Relaxed structures from a DFT study of an adlayer of Cp on Al/Co-terminated CoAl(110)

They can include metastable forms and reference structures, such as a clean host or a free molecule. Learned potentials proposed many of the starting structures, and made any amorphous part.

A slab (Al56C5Co56H5), relaxed in rev-vdW-DF2 with the first 56 atoms held:
122
Lattice="13.9062 0 0 -4.6354 11.472 0 0 0 25" pbc="T T F"
Al 0 0 6
Al 6.953 0 6
Co 4.635 0.819 6
Co 11.589 0.819 6
Al 2.318 1.639 6
Al 9.271 1.639 6
Co 0 2.458 6
Co 6.953 2.458 6
Al 4.635 3.278 6
Al 11.589 3.278 6
Co 2.318 4.097 6
Co 9.271 4.097 6
Al 0 4.917 6
Al 6.953 4.917 6
Co -2.318 5.736 6
Co 4.635 5.736 6
Al 2.318 6.555 6
Al 9.271 6.555 6
Co 0 7.375 6
Co 6.953 7.375 6
Al -2.318 8.194 6
Al 4.635 8.194 6
Co 2.318 9.014 6
Co 9.271 9.014 6
Al 0 9.833 6
Al 6.953 9.833 6
Co -2.318 10.653 6
Co 4.635 10.653 6
Al 3.477 0 8.007
Al 10.43 0 8.007
Co 1.159 0.819 8.007
Co 8.112 0.819 8.007
Al 5.794 1.639 8.007
Al 12.747 1.639 8.007
Co 3.477 2.458 8.007
Co 10.43 2.458 8.007
Al 1.159 3.278 8.007
Al 8.112 3.278 8.007
Co -1.159 4.097 8.007
Co 5.794 4.097 8.007
Al 3.477 4.917 8.007
Al 10.43 4.917 8.007
Co 1.159 5.736 8.007
Co 8.112 5.736 8.007
Al -1.159 6.555 8.007
Al 5.794 6.555 8.007
Co 3.477 7.375 8.007
Co 10.43 7.375 8.007
Al 1.159 8.194 8.007
Al 8.112 8.194 8.007
Co -1.159 9.014 8.007
Co 5.794 9.014 8.007
Al -3.477 9.833 8.007
Al 3.477 9.833 8.007
Co 1.159 10.653 8.007
Co 8.112 10.653 8.007
Co 4.638 0.821 9.995
Co 11.58 0.83 9.999
Al 2.323 1.637 10.006
Al 9.273 1.636 10.036
Co -0.005 2.469 9.998
Co 6.952 2.452 9.987
Al 4.637 3.278 10.016
Co 2.32 4.1 9.988
Co 9.285 4.086 10.034
Al 0.002 4.913 10.036
Al 6.946 4.914 10.001
Co -2.311 5.718 10.034
Co 4.634 5.734 9.993
Al 2.321 6.556 10.007
Al 9.265 6.563 10.007
Co 0.008 7.374 9.986
Co 6.944 7.378 9.989
Al -2.312 8.2 10.001
Al 4.632 8.194 10.015
Co 2.316 9.013 9.992
Co 9.271 9.015 9.984
Al 0.001 9.833 10.016
Al 6.952 9.831 10.005
Co -2.311 10.651 9.99
Co 4.63 10.652 9.988
Al -4.629 11.466 10.002
Al 2.314 11.468 10.009
Al 11.589 3.278 10.077
Co 1.17 0.818 11.92
Co 8.086 0.793 11.937
Co 3.476 2.452 11.936
Co 5.801 4.102 11.941
Co 1.192 5.753 11.936
Co 8.055 5.758 11.908
Co 3.466 7.37 11.936
Co 10.43 7.435 11.908
Co -1.165 9.013 11.941
Co 5.793 9.017 11.936
Co 8.113 10.648 11.919
Co 1.159 10.657 11.937
Al 5.786 1.644 12.134
Al 12.776 1.603 12.051
Co 10.436 2.439 12.088
Al 1.183 3.275 12.077
Al 8.093 3.27 12.069
Co -1.142 4.083 12.089
Al 3.491 4.909 12.133
Al 10.37 5.001 12.111
Al -1.144 6.573 12.069
Al 5.771 6.567 12.138
Al 1.154 8.207 12.133
Al 8.105 8.207 12.113
Al 3.473 9.817 12.13
Al -3.478 9.855 12.137
Al 5.791 11.45 12.079
Al -1.156 11.467 12.135
C 11.34 2.322 13.974
C 12.567 3.183 13.973
C 10.196 3.198 14.051
C -1.774 4.558 14.052
C 10.657 4.599 14.159
H 11.351 1.35 14.474
H -0.429 2.844 14.473
H 9.266 2.881 14.528
H -1.161 5.323 14.531
H 10.165 5.299 14.838

A slab (Al56C5Co56H5), relaxed in rev-vdW-DF2 with the first 56 atoms held:
122
Lattice="13.9062 0 0 -4.6354 11.472 0 0 0 25" pbc="T T F"
Al 0 0 6
Al 6.953 0 6
Co 4.635 0.819 6
Co 11.589 0.819 6
Al 2.318 1.639 6
Al 9.271 1.639 6
Co 0 2.458 6
Co 6.953 2.458 6
Al 4.635 3.278 6
Al 11.589 3.278 6
Co 2.318 4.097 6
Co 9.271 4.097 6
Al 0 4.917 6
Al 6.953 4.917 6
Co -2.318 5.736 6
Co 4.635 5.736 6
Al 2.318 6.555 6
Al 9.271 6.555 6
Co 0 7.375 6
Co 6.953 7.375 6
Al -2.318 8.194 6
Al 4.635 8.194 6
Co 2.318 9.014 6
Co 9.271 9.014 6
Al 0 9.833 6
Al 6.953 9.833 6
Co -2.318 10.653 6
Co 4.635 10.653 6
Al 3.477 0 8.007
Al 10.43 0 8.007
Co 1.159 0.819 8.007
Co 8.112 0.819 8.007
Al 5.794 1.639 8.007
Al 12.747 1.639 8.007
Co 3.477 2.458 8.007
Co 10.43 2.458 8.007
Al 1.159 3.278 8.007
Al 8.112 3.278 8.007
Co -1.159 4.097 8.007
Co 5.794 4.097 8.007
Al 3.477 4.917 8.007
Al 10.43 4.917 8.007
Co 1.159 5.736 8.007
Co 8.112 5.736 8.007
Al -1.159 6.555 8.007
Al 5.794 6.555 8.007
Co 3.477 7.375 8.007
Co 10.43 7.375 8.007
Al 1.159 8.194 8.007
Al 8.112 8.194 8.007
Co -1.159 9.014 8.007
Co 5.794 9.014 8.007
Al -3.477 9.833 8.007
Al 3.477 9.833 8.007
Co 1.159 10.653 8.007
Co 8.112 10.653 8.007
Co 4.636 0.809 10.006
Co 11.587 0.816 9.994
Al 2.311 1.647 10.008
Al 9.272 1.637 10.012
Co -0.008 2.458 9.988
Co 6.959 2.456 9.988
Al 4.641 3.283 9.999
Al 11.585 3.275 10.015
Co 2.318 4.098 9.986
Co 9.27 4.095 9.992
Al -0.002 4.911 10.004
Al 6.955 4.917 10.018
Co 4.641 5.736 9.993
Co 11.585 5.736 9.989
Al 2.324 6.548 10.007
Al 9.27 6.553 10.011
Co -0.009 7.386 9.999
Co 6.955 7.375 9.995
Al -2.31 8.196 10.043
Al 4.638 8.194 10.009
Co 2.308 9.028 9.997
Co 9.274 9.008 9.989
Al 6.955 9.832 10.018
Co -2.305 10.645 10.017
Co 4.634 10.653 9.993
Al 2.315 11.47 10.038
Al 9.265 11.469 10
Al -0.003 9.834 10.063
Co 1.124 0.814 11.913
Co 8.134 0.824 11.943
Co 10.423 2.449 11.937
Co 3.494 2.494 11.909
Co -1.151 4.086 11.935
Co 5.787 4.092 11.938
Co 1.153 5.705 11.921
Co 8.12 5.74 11.94
Co 3.492 7.374 11.927
Co 10.415 7.351 11.938
Co 5.794 9.004 11.938
Co 8.127 10.655 11.94
Al 1.191 8.122 12.045
Al 3.433 0.074 12.115
Al 5.808 1.645 12.079
Al 12.735 1.641 12.136
Al 1.164 3.263 12.12
Al 8.109 3.286 12.128
Al 3.474 4.93 12.133
Al 10.434 4.898 12.127
Al -1.16 6.523 12.085
Al 5.801 6.546 12.135
Al 8.108 8.198 12.131
Co -1.122 9.006 12.098
Al -3.479 9.823 12.079
Al 3.488 9.824 12.101
Co 1.151 10.64 12.066
Al 5.809 11.46 12.13
C 0.112 9.237 13.912
C -1.322 9.378 14.141
C 0.75 10.559 14.099
H 0.637 8.343 14.281
C -1.531 10.77 14.541
C -0.326 11.449 14.522
H -1.933 8.576 14.559
H 1.729 10.635 14.579
H 4.444 1.027 14.783
H -2.494 11.197 14.823

A slab (Al56C5Co56H5), relaxed in rev-vdW-DF2 with the first 56 atoms held:
122
Lattice="13.9062 0 0 -4.6354 11.472 0 0 0 25" pbc="T T F"
Al 0 0 6
Al 6.953 0 6
Co 4.635 0.819 6
Co 11.589 0.819 6
Al 2.318 1.639 6
Al 9.271 1.639 6
Co 0 2.458 6
Co 6.953 2.458 6
Al 4.635 3.278 6
Al 11.589 3.278 6
Co 2.318 4.097 6
Co 9.271 4.097 6
Al 0 4.917 6
Al 6.953 4.917 6
Co -2.318 5.736 6
Co 4.635 5.736 6
Al 2.318 6.555 6
Al 9.271 6.555 6
Co 0 7.375 6
Co 6.953 7.375 6
Al -2.318 8.194 6
Al 4.635 8.194 6
Co 2.318 9.014 6
Co 9.271 9.014 6
Al 0 9.833 6
Al 6.953 9.833 6
Co -2.318 10.653 6
Co 4.635 10.653 6
Al 3.477 0 8.007
Al 10.43 0 8.007
Co 1.159 0.819 8.007
Co 8.112 0.819 8.007
Al 5.794 1.639 8.007
Al 12.747 1.639 8.007
Co 3.477 2.458 8.007
Co 10.43 2.458 8.007
Al 1.159 3.278 8.007
Al 8.112 3.278 8.007
Co -1.159 4.097 8.007
Co 5.794 4.097 8.007
Al 3.477 4.917 8.007
Al 10.43 4.917 8.007
Co 1.159 5.736 8.007
Co 8.112 5.736 8.007
Al -1.159 6.555 8.007
Al 5.794 6.555 8.007
Co 3.477 7.375 8.007
Co 10.43 7.375 8.007
Al 1.159 8.194 8.007
Al 8.112 8.194 8.007
Co -1.159 9.014 8.007
Co 5.794 9.014 8.007
Al -3.477 9.833 8.007
Al 3.477 9.833 8.007
Co 1.159 10.653 8.007
Co 8.112 10.653 8.007
Al 6.952 0.002 10.012
Co 4.637 0.823 9.994
Co 11.588 0.83 10.007
Al 2.324 1.642 10
Al 9.274 1.641 10.039
Co -0.012 2.465 10.015
Co 6.954 2.458 9.993
Al 4.634 3.279 10.018
Co 2.314 4.103 9.989
Co 9.281 4.083 9.998
Al -0.008 4.914 10.043
Al 6.95 4.917 10.008
Co -2.309 5.724 9.999
Co 4.633 5.736 9.995
Al 2.318 6.558 10.011
Al 9.264 6.564 10.007
Co 0.003 7.374 9.989
Co 6.947 7.375 9.993
Al -2.315 8.199 10.004
Al 4.633 8.194 10.018
Co 2.318 9.016 9.992
Co 9.271 9.012 9.986
Al 0.003 9.835 10.016
Al 6.948 9.828 9.999
Co -2.31 10.652 9.989
Co 4.63 10.655 9.988
Al -4.628 11.463 10.008
Al 11.591 3.276 10.062
Co 1.195 0.824 11.912
Co 8.09 0.815 11.943
Co 3.462 2.456 11.939
Co 5.793 4.108 11.937
Co 8.093 5.737 11.927
Co 1.172 5.758 11.939
Co 3.468 7.372 11.94
Co 10.436 7.405 11.922
Co -1.167 9.024 11.936
Co 5.802 9.021 11.938
Co 8.095 10.617 11.91
Co 1.166 10.662 11.937
Al 10.392 4.989 12.043
Al 12.794 1.564 12.113
Al 5.779 1.651 12.13
Co 10.437 2.473 12.07
Al 1.162 3.288 12.079
Al 8.098 3.287 12.099
Co -1.194 4.104 12.094
Al 3.479 4.913 12.131
Al -1.159 6.586 12.088
Al 5.786 6.566 12.135
Al 1.154 8.213 12.126
Al 8.114 8.18 12.133
Al -3.482 9.848 12.121
Al 3.48 9.825 12.129
Al -1.146 11.47 12.136
Al 5.782 11.466 12.08
C 11.409 3.826 13.898
C 10.821 2.487 14.102
C -1.056 3.743 14.134
H 10.853 4.703 14.264
C 11.93 1.638 14.529
C -0.798 2.362 14.544
H 9.844 2.376 14.578
H -0.487 4.568 14.565
H 11.836 0.585 14.796
H 0.18 1.972 14.826

A slab (Al56C10Co56H10), relaxed in rev-vdW-DF2 with the first 56 atoms held:
132
Lattice="13.9062 0 0 -4.6354 11.472 0 0 0 25" pbc="T T F"
Al 0 0 6
Al 6.953 0 6
Co 4.635 0.819 6
Co 11.589 0.819 6
Al 2.318 1.639 6
Al 9.271 1.639 6
Co 0 2.458 6
Co 6.953 2.458 6
Al 4.635 3.278 6
Al 11.589 3.278 6
Co 2.318 4.097 6
Co 9.271 4.097 6
Al 0 4.917 6
Al 6.953 4.917 6
Co -2.318 5.736 6
Co 4.635 5.736 6
Al 2.318 6.555 6
Al 9.271 6.555 6
Co 0 7.375 6
Co 6.953 7.375 6
Al -2.318 8.194 6
Al 4.635 8.194 6
Co 2.318 9.014 6
Co 9.271 9.014 6
Al 0 9.833 6
Al 6.953 9.833 6
Co -2.318 10.653 6
Co 4.635 10.653 6
Al 3.477 0 8.007
Al 10.43 0 8.007
Co 1.159 0.819 8.007
Co 8.112 0.819 8.007
Al 5.794 1.639 8.007
Al 12.747 1.639 8.007
Co 3.477 2.458 8.007
Co 10.43 2.458 8.007
Al 1.159 3.278 8.007
Al 8.112 3.278 8.007
Co -1.159 4.097 8.007
Co 5.794 4.097 8.007
Al 3.477 4.917 8.007
Al 10.43 4.917 8.007
Co 1.159 5.736 8.007
Co 8.112 5.736 8.007
Al -1.159 6.555 8.007
Al 5.794 6.555 8.007
Co 3.477 7.375 8.007
Co 10.43 7.375 8.007
Al 1.159 8.194 8.007
Al 8.112 8.194 8.007
Co -1.159 9.014 8.007
Co 5.794 9.014 8.007
Al -3.477 9.833 8.007
Al 3.477 9.833 8.007
Co 1.159 10.653 8.007
Co 8.112 10.653 8.007
Al 0.003 0.004 9.993
Co 4.626 0.837 10.034
Co 11.592 0.822 9.981
Al 2.315 1.643 10.037
Al 9.278 1.639 9.992
Co 0.005 2.454 9.984
Co 6.933 2.468 10.027
Al 11.593 3.27 10.001
Co 2.325 4.088 9.999
Co 9.264 4.113 9.991
Al 0 4.917 9.998
Co 4.642 5.721 9.991
Co 11.582 5.745 9.999
Al 2.313 6.563 10.001
Co -0.005 7.379 9.984
Co 6.974 7.365 10.027
Al -2.315 8.191 10.037
Al 4.629 8.195 9.992
Co 2.315 9.011 9.981
Co 9.28 8.996 10.034
Al -0.003 9.829 9.993
Al 6.951 9.842 10.006
Co -2.318 10.653 9.979
Co 4.635 10.653 9.98
Al 2.32 11.464 10.006
Al 4.632 3.274 10.073
Al 6.953 4.917 10.059
Al 9.274 6.559 10.073
Co 1.119 0.804 11.938
Co 8.166 0.799 11.904
Co 10.425 2.449 11.921
Co -1.151 4.101 11.917
Co 1.152 5.733 11.917
Co 3.481 7.384 11.921
Co -1.119 9.029 11.938
Co 5.74 9.034 11.904
Co 1.148 10.592 11.906
Co 8.123 10.713 11.906
Al 8.129 3.262 12.038
Al 5.777 6.572 12.038
Al 10.446 0.003 12.117
Al 5.853 1.545 12.117
Al 12.73 1.665 12.14
Co 3.456 2.473 12.089
Al 1.136 3.279 12.078
Co 5.766 4.093 12.089
Al 10.458 4.874 12.052
Al 3.448 4.959 12.052
Co 8.14 5.74 12.089
Al -1.136 6.555 12.078
Co 10.45 7.361 12.09
Al 1.176 8.168 12.14
Al 8.053 8.289 12.117
Al -3.458 9.841 12.074
Al 3.46 9.83 12.117
Al -1.178 11.465 12.074
C 6.009 3.348 14.04
C 3.637 3.354 13.977
C 4.859 4.221 13.968
C 9.048 5.612 13.968
C 7.897 6.484 14.04
C 10.269 6.48 13.977
C 4.078 1.982 14.057
C 9.828 7.851 14.057
C 5.552 1.945 14.16
C 8.353 7.888 14.16
H 3.465 1.212 14.53
H 2.724 3.693 14.473
H 6.94 3.663 14.519
H 9.07 4.639 14.467
H 4.837 5.194 14.467
H 11.182 6.141 14.473
H 6.967 6.169 14.519
H -3.466 8.622 14.53
H 6.049 1.25 14.84
H 7.856 8.582 14.84

A slab (Al56C10Co56H10), relaxed in rev-vdW-DF2 with the first 56 atoms held:
132
Lattice="13.9062 0 0 -4.6354 11.472 0 0 0 25" pbc="T T F"
Al 0 0 6
Al 6.953 0 6
Co 4.635 0.819 6
Co 11.589 0.819 6
Al 2.318 1.639 6
Al 9.271 1.639 6
Co 0 2.458 6
Co 6.953 2.458 6
Al 4.635 3.278 6
Al 11.589 3.278 6
Co 2.318 4.097 6
Co 9.271 4.097 6
Al 0 4.917 6
Al 6.953 4.917 6
Co -2.318 5.736 6
Co 4.635 5.736 6
Al 2.318 6.555 6
Al 9.271 6.555 6
Co 0 7.375 6
Co 6.953 7.375 6
Al -2.318 8.194 6
Al 4.635 8.194 6
Co 2.318 9.014 6
Co 9.271 9.014 6
Al 0 9.833 6
Al 6.953 9.833 6
Co -2.318 10.653 6
Co 4.635 10.653 6
Al 3.477 0 8.007
Al 10.43 0 8.007
Co 1.159 0.819 8.007
Co 8.112 0.819 8.007
Al 5.794 1.639 8.007
Al 12.747 1.639 8.007
Co 3.477 2.458 8.007
Co 10.43 2.458 8.007
Al 1.159 3.278 8.007
Al 8.112 3.278 8.007
Co -1.159 4.097 8.007
Co 5.794 4.097 8.007
Al 3.477 4.917 8.007
Al 10.43 4.917 8.007
Co 1.159 5.736 8.007
Co 8.112 5.736 8.007
Al -1.159 6.555 8.007
Al 5.794 6.555 8.007
Co 3.477 7.375 8.007
Co 10.43 7.375 8.007
Al 1.159 8.194 8.007
Al 8.112 8.194 8.007
Co -1.159 9.014 8.007
Co 5.794 9.014 8.007
Al -3.477 9.833 8.007
Al 3.477 9.833 8.007
Co 1.159 10.653 8.007
Co 8.112 10.653 8.007
Al 6.959 0 10.034
Co 4.649 0.799 10.03
Co 11.581 0.821 9.987
Al 2.318 1.638 10.001
Al 9.273 1.641 10.002
Co -0.012 2.475 10.006
Co 6.963 2.462 9.984
Al 4.647 3.287 9.984
Al 11.588 3.282 10.041
Co 2.305 4.107 9.997
Co 9.267 4.095 9.987
Al -0.001 4.913 10.05
Al 6.952 4.919 10.017
Co 4.64 5.74 9.984
Co 11.589 5.721 9.992
Al 2.321 6.549 10.027
Al 9.26 6.554 9.998
Co 0.001 7.371 10.005
Co 6.951 7.378 9.994
Al -2.324 8.199 10.027
Al 4.64 8.195 10.002
Co 2.315 9.025 9.996
Co 9.263 9.01 9.985
Al 6.952 9.835 10.019
Co -2.299 10.636 10.032
Co 4.639 10.658 9.986
Al 9.259 11.464 9.985
Al 0.001 9.835 10.072
Co 1.084 0.804 11.88
Co 8.154 0.848 11.935
Co 10.393 2.447 11.937
Co 3.516 2.524 11.878
Co 5.776 4.095 11.94
Co 8.106 5.758 11.935
Co 3.506 7.398 11.924
Co 10.37 7.352 11.922
Co 5.783 9.005 11.937
Co 8.125 10.668 11.942
Al -1.229 6.586 12.004
Al 1.19 8.177 12.028
Al 3.409 0.097 12.113
Al 12.717 1.648 12.083
Al 5.82 1.655 12.069
Al 1.204 3.219 12.092
Al 8.09 3.304 12.136
Co -1.156 4.13 12.084
Al 3.48 4.949 12.081
Al 10.392 4.909 12.085
Co 1.135 5.735 12.055
Al 5.799 6.548 12.137
Al 8.09 8.215 12.141
Co -1.14 9 12.09
Al -3.494 9.812 12.072
Al 3.5 9.849 12.076
Co 1.179 10.652 12.082
Al 5.812 11.457 12.136
C -0.47 5.274 13.872
C -0.21 8.9 13.962
C -1.366 9.764 14.042
C 1.007 9.774 13.965
C 0.558 11.144 14.04
C -0.864 3.884 14.119
C 0.99 5.393 14.082
C -0.92 11.174 14.147
H -1.132 6.071 14.245
H 5.8 0.445 14.517
C 0.355 3.194 14.543
C 1.424 4.068 14.525
H -0.188 7.942 14.489
H -2.288 9.438 14.529
H 1.921 9.444 14.466
H 12.076 3.622 14.553
H 1.416 6.277 14.564
H 3.226 0.386 14.846
H 0.4 2.142 14.827
H 2.451 3.816 14.792

A slab (Al56C10Co56H10), relaxed in rev-vdW-DF2 with the first 56 atoms held:
132
Lattice="13.9062 0 0 -4.6354 11.472 0 0 0 25" pbc="T T F"
Al 0 0 6
Al 6.953 0 6
Co 4.635 0.819 6
Co 11.589 0.819 6
Al 2.318 1.639 6
Al 9.271 1.639 6
Co 0 2.458 6
Co 6.953 2.458 6
Al 4.635 3.278 6
Al 11.589 3.278 6
Co 2.318 4.097 6
Co 9.271 4.097 6
Al 0 4.917 6
Al 6.953 4.917 6
Co -2.318 5.736 6
Co 4.635 5.736 6
Al 2.318 6.555 6
Al 9.271 6.555 6
Co 0 7.375 6
Co 6.953 7.375 6
Al -2.318 8.194 6
Al 4.635 8.194 6
Co 2.318 9.014 6
Co 9.271 9.014 6
Al 0 9.833 6
Al 6.953 9.833 6
Co -2.318 10.653 6
Co 4.635 10.653 6
Al 3.477 0 8.007
Al 10.43 0 8.007
Co 1.159 0.819 8.007
Co 8.112 0.819 8.007
Al 5.794 1.639 8.007
Al 12.747 1.639 8.007
Co 3.477 2.458 8.007
Co 10.43 2.458 8.007
Al 1.159 3.278 8.007
Al 8.112 3.278 8.007
Co -1.159 4.097 8.007
Co 5.794 4.097 8.007
Al 3.477 4.917 8.007
Al 10.43 4.917 8.007
Co 1.159 5.736 8.007
Co 8.112 5.736 8.007
Al -1.159 6.555 8.007
Al 5.794 6.555 8.007
Co 3.477 7.375 8.007
Co 10.43 7.375 8.007
Al 1.159 8.194 8.007
Al 8.112 8.194 8.007
Co -1.159 9.014 8.007
Co 5.794 9.014 8.007
Al -3.477 9.833 8.007
Al 3.477 9.833 8.007
Co 1.159 10.653 8.007
Co 8.112 10.653 8.007
Co 4.643 0.813 9.997
Co 11.583 0.84 10.027
Al 2.32 1.643 9.994
Co 6.964 2.44 9.998
Co -0.015 2.468 10.036
Al 4.632 3.285 10.002
Co 2.316 4.106 9.98
Co 9.286 4.08 9.998
Al 0.002 4.922 10.027
Al 6.953 4.916 9.999
Co -2.307 5.726 9.995
Co 4.635 5.733 9.984
Al 2.32 6.555 9.995
Al 9.268 6.558 10.002
Co -0.002 7.376 9.976
Co 6.957 7.369 9.981
Al -2.323 8.195 9.997
Al 4.643 8.185 10.008
Co 2.311 9.032 10.034
Co 9.272 9.01 9.979
Al -0.004 9.836 10.025
Al 6.954 9.828 9.983
Co -2.314 10.648 9.981
Co 4.616 10.664 10.028
Al -4.632 11.461 10.006
Al 9.27 1.64 10.076
Al 11.596 3.279 10.074
Al 2.314 11.468 10.073
Co 1.204 0.799 11.91
Co 3.468 2.46 11.92
Co 5.799 4.104 11.919
Co 8.107 5.728 11.92
Co 1.194 5.762 11.931
Co 3.483 7.315 11.912
Co 10.437 7.378 11.918
Co -1.194 8.999 11.926
Co 5.862 8.993 11.905
Co 8.1 10.582 11.902
Al 3.464 0.001 12.072
Co 8.061 0.795 12.109
Al 12.806 1.543 12.115
Al 5.763 1.679 12.055
Co 10.471 2.499 12.11
Al 1.184 3.285 12.061
Al 8.102 3.289 12.056
Co -1.135 4.141 12.072
Al 3.491 4.894 12.141
Al 10.409 4.959 12.053
Al 5.805 6.546 12.116
Al -1.153 6.576 12.072
Al 1.148 8.185 12.063
Al 8.137 8.157 12.141
Al 3.547 9.739 12.117
Al -3.489 9.821 12.115
Co 1.112 10.651 12.074
Al 5.801 11.459 12.053
C 5.872 0.033 13.969
C 7.109 0.879 13.976
C 11.197 2.06 14.045
C 10.719 3.423 13.977
C -0.81 3.464 14.037
C 11.927 4.309 13.967
C 1.648 10.122 14.039
C 3.602 11.449 14.044
C 12.674 2.055 14.153
C 3.118 10.054 14.155
H -2.012 5.29 14.449
H 4.959 0.389 14.454
H 7.113 1.839 14.501
H 9.814 3.737 14.505
H 0.115 3.813 14.503
H 1.012 9.365 14.505
H 9.16 0.254 14.552
H 10.631 1.28 14.552
H 13.18 1.366 14.832
H 3.599 9.35 14.837

A slab (Al56C10Co56H10), relaxed in rev-vdW-DF2 with the first 56 atoms held:
132
Lattice="13.9062 0 0 -4.6354 11.472 0 0 0 25" pbc="T T F"
Al 0 0 6
Al 6.953 0 6
Co 4.635 0.819 6
Co 11.589 0.819 6
Al 2.318 1.639 6
Al 9.271 1.639 6
Co 0 2.458 6
Co 6.953 2.458 6
Al 4.635 3.278 6
Al 11.589 3.278 6
Co 2.318 4.097 6
Co 9.271 4.097 6
Al 0 4.917 6
Al 6.953 4.917 6
Co -2.318 5.736 6
Co 4.635 5.736 6
Al 2.318 6.555 6
Al 9.271 6.555 6
Co 0 7.375 6
Co 6.953 7.375 6
Al -2.318 8.194 6
Al 4.635 8.194 6
Co 2.318 9.014 6
Co 9.271 9.014 6
Al 0 9.833 6
Al 6.953 9.833 6
Co -2.318 10.653 6
Co 4.635 10.653 6
Al 3.477 0 8.007
Al 10.43 0 8.007
Co 1.159 0.819 8.007
Co 8.112 0.819 8.007
Al 5.794 1.639 8.007
Al 12.747 1.639 8.007
Co 3.477 2.458 8.007
Co 10.43 2.458 8.007
Al 1.159 3.278 8.007
Al 8.112 3.278 8.007
Co -1.159 4.097 8.007
Co 5.794 4.097 8.007
Al 3.477 4.917 8.007
Al 10.43 4.917 8.007
Co 1.159 5.736 8.007
Co 8.112 5.736 8.007
Al -1.159 6.555 8.007
Al 5.794 6.555 8.007
Co 3.477 7.375 8.007
Co 10.43 7.375 8.007
Al 1.159 8.194 8.007
Al 8.112 8.194 8.007
Co -1.159 9.014 8.007
Co 5.794 9.014 8.007
Al -3.477 9.833 8.007
Al 3.477 9.833 8.007
Co 1.159 10.653 8.007
Co 8.112 10.653 8.007
Al -0.002 0.013 9.999
Al 6.95 0.006 9.994
Co 4.636 0.818 9.982
Co 11.584 0.823 9.983
Al 2.324 1.647 9.999
Al 9.267 1.641 10.005
Co 0.002 2.462 9.98
Co 6.951 2.454 9.98
Al 4.629 3.27 9.999
Al 11.592 3.276 10.005
Co 2.317 4.099 9.982
Co 9.275 4.094 9.983
Al 0.003 4.91 9.994
Al 6.955 4.903 9.999
Co 11.581 5.747 9.997
Co 4.63 5.754 10.031
Al 2.322 6.558 10.031
Al 9.28 6.553 10.019
Co -0.008 7.385 9.996
Co 6.938 7.379 10.028
Co 2.325 9.004 9.996
Co 9.286 9.009 10.028
Al -0.005 9.831 10.031
Al 6.944 9.835 10.02
Co -2.313 10.635 10.03
Co 4.643 10.642 9.997
Al -2.32 8.195 10.078
Al 4.638 8.194 10.078
Co 8.1 0.817 11.918
Co 1.161 0.88 11.9
Co 3.477 2.458 11.942
Co 10.43 2.458 11.934
Co 5.792 4.037 11.9
Co -1.147 4.099 11.918
Co 1.135 5.717 11.921
Co 8.141 5.684 11.909
Co 1.183 10.672 11.921
Co 8.083 10.705 11.91
Al 1.158 8.195 12.039
Al 8.112 8.194 12.015
Al 3.489 0.021 12.071
Al 10.411 0.032 12.085
Al 5.79 1.628 12.143
Al 12.747 1.671 12.11
Al 8.113 3.245 12.11
Al 1.163 3.289 12.143
Al 3.464 4.896 12.071
Al 10.448 4.884 12.084
Al -1.147 6.52 12.052
Al 5.84 6.464 12.108
Co 3.472 7.393 12.097
Co 10.42 7.353 12.093
Co -1.155 8.996 12.097
Co 5.804 9.035 12.093
Al -3.522 9.924 12.107
Al 3.465 9.869 12.052
C -2.597 7.239 13.98
C -1.377 8.106 13.981
C 10.159 8.108 14.048
C 3.693 8.285 13.981
C 6.063 8.277 14.049
C 4.915 9.149 13.981
C 4.13 6.91 14.051
C -1.818 9.479 14.051
C 5.608 6.869 14.155
C -3.296 9.516 14.154
H 3.52 6.14 14.527
H 11.326 6.266 14.478
H -0.468 7.77 14.487
H 9.237 7.78 14.534
H 2.784 8.623 14.486
H 6.986 8.602 14.535
H 4.9 10.122 14.479
H -1.21 10.251 14.528
H 6.093 6.175 14.845
H -3.783 10.209 14.844
